Relaxed structures: Fm-3m Pt(100) on I-42d MgSiAs2(001)

9 cells of Pt(100) on 2 of MgSiAs2(001), with [01-1] along [110]; the film is strained by +0.0% and +0.0% in the plane and +0.2% along its normal. The learned potential PET-MAD placed the film on the substrate, for up to three pairs of terminations. DFT then relaxed up to 6 Å on each side of the interface, with the rest of the substrate held and the rest of the film rigid, and the same atoms of each slab alone.

The interface (As36Mg18Pt54Si18), relaxed in r2SCAN+rVV10:
126
Lattice="5.9008 5.9008 0 -5.9008 5.9008 0 0 0 48" pbc="T T F"
As 1.147 3.676 6.572
As 1.147 9.577 6.572
Mg -5.557 5.646 7.991
Mg 0.344 5.646 7.991
Si 2.47 3.303 8.269
Si 2.47 9.204 8.269
As -1.699 4.504 9.334
As 4.202 4.504 9.334
As -4.203 7.345 9.43
As 1.698 7.345 9.43
Mg -0.064 2.935 10.684
Mg -0.064 8.835 10.684
Si -2.931 5.905 10.8
Si 2.97 5.905 10.8
As -4.453 4.613 12.058
As 1.448 4.613 12.058
As -1.476 7.176 12.116
As 4.425 7.176 12.116
Si 0 0 13.417
Mg -2.95 2.95 13.417
Mg 2.95 2.95 13.417
Si 0 5.901 13.417
As 1.262 1.475 14.751
As -1.262 4.426 14.751
As 1.262 7.376 14.751
As -1.262 10.326 14.751
Si 0 2.95 16.084
Mg -2.95 5.901 16.084
Mg 2.95 5.901 16.084
Si 0 8.851 16.084
As -1.475 1.688 17.418
As 1.475 4.213 17.418
As -1.475 7.589 17.418
As 1.475 10.114 17.418
Mg 0 0 18.752
Si -2.95 2.95 18.752
Si 2.95 2.95 18.752
Mg 0 5.901 18.752
As -1.688 4.426 20.086
As 4.213 4.426 20.086
As -4.213 7.376 20.086
As 1.688 7.376 20.086
Mg 0 2.95 21.419
Si -2.95 5.901 21.419
Si 2.95 5.901 21.419
Mg 0 8.851 21.419
As -4.426 4.638 22.753
As 1.475 4.638 22.753
As -1.475 7.163 22.753
As 4.426 7.163 22.753
Si 0 0 24.087
Mg -2.95 2.95 24.087
Mg 2.95 2.95 24.087
Si 0 5.901 24.087
As -1.374 4.492 25.4
As -1.194 10.279 25.389
As 1.23 1.51 25.469
As 1.352 7.286 25.455
Si -0.206 2.931 26.731
Si 0.171 8.912 26.712
Mg 2.934 5.65 26.837
Mg -2.881 6.051 26.895
As 4.444 7.34 28.095
As -1.403 7.92 28.082
As 1.663 10.073 28.148
As 1.121 4.178 28.211
Mg 0.571 6.676 29.28
Si 2.992 8.56 29.503
Mg -5.665 5.85 29.686
As -1.966 5.75 30.221
As -1.685 9.505 30.212
Si 0.441 3.602 30.362
Pt -1.783 3.572 31.321
Pt 2.078 7.489 31.313
Pt 4.182 5.74 31.633
Pt 0.306 9.562 31.646
Pt 0.275 1.694 31.683
Pt 0.203 5.597 31.683
Pt 2.278 3.713 31.773
Pt -3.788 5.646 31.758
Pt -1.712 7.623 31.823
Pt -1.752 1.762 33.61
Pt 2.233 9.546 33.623
Pt 0.213 3.681 33.719
Pt -1.73 5.618 33.724
Pt 2.22 5.724 33.654
Pt 0.306 7.628 33.682
Pt 0.226 11.565 33.706
Pt -3.705 7.627 33.766
Pt -1.694 9.607 33.767
Pt 0.254 5.666 35.648
Pt 2.223 7.632 35.64
Pt 0.232 1.726 35.666
Pt -1.732 3.681 35.668
Pt 2.214 3.708 35.673
Pt -3.688 5.647 35.66
Pt 4.167 5.678 35.664
Pt -1.709 7.622 35.683
Pt 0.262 9.596 35.678
Pt -1.719 1.729 37.608
Pt -3.686 3.696 37.608
Pt 0.248 3.696 37.608
Pt -5.653 5.663 37.608
Pt -1.719 5.663 37.608
Pt 2.215 5.663 37.608
Pt -3.686 7.63 37.608
Pt 0.248 7.63 37.608
Pt -1.719 9.597 37.608
Pt 0.248 1.728 39.57
Pt -1.719 3.695 39.57
Pt 2.215 3.695 39.57
Pt -3.686 5.662 39.57
Pt 0.248 5.662 39.57
Pt 4.182 5.662 39.57
Pt -1.719 7.629 39.57
Pt 2.215 7.629 39.57
Pt 0.248 9.596 39.57
Pt -1.719 1.729 41.483
Pt -3.686 3.695 41.483
Pt 0.248 3.695 41.483
Pt -5.653 5.662 41.483
Pt -1.719 5.662 41.483
Pt 2.215 5.662 41.483
Pt -3.686 7.629 41.483
Pt 0.248 7.629 41.483
Pt -1.719 9.596 41.483

The strained slab of Fm-3m Pt(100) alone (Pt54), relaxed in r2SCAN+rVV10:
54
Lattice="5.9008 5.9008 0 -5.9008 5.9008 0 0 0 23.04" pbc="T T F"
Pt 0.232 1.76 6.675
Pt -1.736 3.727 6.675
Pt 2.198 3.727 6.675
Pt -3.703 5.694 6.675
Pt 0.231 5.694 6.675
Pt 4.166 5.694 6.675
Pt -1.736 7.661 6.675
Pt 2.199 7.661 6.675
Pt 0.232 9.628 6.675
Pt -1.735 1.76 8.603
Pt -3.702 3.727 8.603
Pt 0.232 3.727 8.602
Pt -5.669 5.694 8.603
Pt -1.735 5.694 8.602
Pt 2.199 5.694 8.602
Pt -3.702 7.661 8.602
Pt 0.232 7.661 8.602
Pt -1.735 9.628 8.602
Pt 0.232 1.76 10.553
Pt -1.736 3.727 10.553
Pt 2.198 3.727 10.553
Pt -3.702 5.694 10.553
Pt 0.231 5.694 10.553
Pt 4.165 5.694 10.553
Pt -1.736 7.661 10.553
Pt 2.198 7.661 10.553
Pt 0.231 9.627 10.553
Pt -1.735 1.76 12.498
Pt -3.702 3.727 12.498
Pt 0.231 3.727 12.498
Pt -5.669 5.694 12.498
Pt -1.735 5.694 12.498
Pt 2.198 5.694 12.498
Pt -3.702 7.661 12.498
Pt 0.231 7.661 12.498
Pt -1.735 9.628 12.498
Pt 0.232 1.759 14.46
Pt -1.735 3.726 14.46
Pt 2.199 3.726 14.46
Pt -3.702 5.693 14.46
Pt 0.232 5.693 14.46
Pt 4.166 5.693 14.46
Pt -1.735 7.66 14.46
Pt 2.199 7.66 14.46
Pt 0.232 9.627 14.46
Pt -1.736 1.76 16.373
Pt -3.703 3.727 16.373
Pt 0.231 3.727 16.373
Pt -5.669 5.694 16.373
Pt -1.736 5.694 16.373
Pt 2.198 5.694 16.373
Pt -3.703 7.66 16.373
Pt 0.231 7.66 16.373
Pt -1.736 9.627 16.373
